Relaxed surfaces of K4Si5O12 (I-4)

Miller indices refer to the conventional cell with roughly a = 10.5 Å, c = 6.2 Å. A slab's termination, or an adsorbate's site, needn't be the most stable one. Unless it was free, the lattice is the bulk crystal's, which may come from another functional.

A (110) slab (8 K, 24 O and 10 Si atoms), relaxed in r2SCAN:
42
Lattice="6.2126 0 0 3.1063 7.4182 0 0 0 29.356" pbc="T T F"
K 6.209 2.426 7.849
O 3.764 1.756 8.016
Si 3.828 0.927 9.336
O 5.482 4.321 9.33
O 6.564 6.752 9.258
K 2.816 4.073 9.443
O 5.346 0.944 10.04
Si 5.525 5.732 9.998
O 4.024 6.459 10.035
O 2.838 1.611 10.455
Si 3.124 7.405 11.002
O 5.911 5.663 11.599
O 8.409 6.446 11.941
O 0.917 0.915 11.993
Si 2.442 1.591 12.037
O 2.527 3.005 12.714
Si 6.91 6.375 12.68
O 3.398 0.538 12.849
K 6.102 3.166 12.997
O 6.879 5.564 14.021
K 3.284 5.337 14.126
K 3.284 2.081 15.23
O 6.879 1.854 15.335
K 6.102 4.252 16.359
O 3.398 6.88 16.507
O 2.527 4.413 16.642
Si 0.698 1.043 16.676
Si 2.442 5.827 17.319
O 2.197 0.972 17.415
O 7.129 6.504 17.363
O 5.911 1.755 17.757
Si 3.124 0.014 18.354
O 2.838 5.808 18.901
O 4.024 0.959 19.321
O 5.346 6.474 19.316
Si 5.525 1.686 19.358
K 2.816 3.345 19.913
O 5.482 3.097 20.026
Si 3.828 6.491 20.02
O 0.352 0.667 20.098
O 3.764 5.662 21.34
K 6.209 4.992 21.507

A (301) slab (16 K, 48 O and 20 Si atoms), relaxed in r2SCAN with the first 35 atoms held:
84
Lattice="10.4909 0 0 5.2455 10.6938 0 0 0 27.8378" pbc="T T F"
O 6.105 6.959 11.774
O 9.631 3.303 11.937
K 11.295 7.339 11.856
Si 0 0 11.977
K 4.441 3.57 12.219
Si 10.957 4.232 12.181
O 9.14 0.814 12.371
O 7.081 2.605 12.441
Si 4.78 7.65 12.441
O 1.351 0.759 12.468
K 8.951 10.191 12.617
O 5.19 9.245 12.712
Si 8.593 2.341 12.76
O 1.655 3.344 12.873
O 10.547 5.29 13.404
Si 1.898 1.884 13.572
O 4.372 6.845 13.724
O 11.364 10.324 13.875
O 3.41 1.748 13.963
K 6.785 5.7 14.263
O 8.836 2.501 14.371
O 0.86 1.679 14.821
K 6.05 2.06 14.903
Si 10.491 5.414 15.024
O 9.631 8.717 14.984
Si 10.957 9.646 15.229
K 4.441 8.984 15.267
O 9.14 6.228 15.418
Si 10.025 2.37 15.489
O 11.842 6.173 15.515
O 7.081 8.019 15.488
K 3.705 4.911 15.664
O 10.435 3.965 15.759
Si 8.593 7.755 15.807
O 12.146 8.758 15.92
K 3.252 0.155 6.902
O 5.103 4.458 7.556
O 6.303 10.538 7.982
O 3.784 2.129 8.271
Si 5.087 2.999 8.492
O 6.497 2.302 8.638
Si 4.935 5.394 8.881
K 10.587 6.409 8.902
O 4.351 8.838 8.907
O 3.619 6.331 8.952
O 6.266 6.261 9.235
Si 5.727 9.69 9.158
K 1.508 2.287 9.346
O 12.281 8.243 9.486
Si 13.789 7.804 9.629
K 7.487 0.257 9.787
O 4.861 4.078 9.873
O 6.833 8.738 9.924
K 7.741 4.05 10.136
O 10.505 0.043 10.372
Si 7.019 7.182 10.396
O 8.524 6.756 10.568
O 11.405 4.897 10.841
O 14.139 7.711 11.247
O 5.268 0.027 16.423
Si 12.375 7.291 16.621
O 9.573 1.552 16.761
O 13.879 7.138 17.027
K 2.543 0.906 17.083
O 6.263 3.176 17.146
O 8.957 8.113 17.387
O 3.572 3.311 17.721
Si 5.86 0.126 17.943
O 7.452 0.378 17.854
O 11.355 7.089 17.891
Si 8.846 1.188 18.237
O 7.911 5.161 18.179
Si 4.985 2.925 18.256
Si 7.228 3.786 18.397
O 5.028 1.314 18.647
Si 10.119 7.97 18.555
O 8.357 2.644 18.816
O 10.829 9.458 18.759
O 9.794 0.275 19.064
K 10.282 4.829 19.16
K 7.069 7.24 19.183
K 13.622 8.778 19.251
O 5.883 3.719 19.411
O 9.578 7.319 19.857
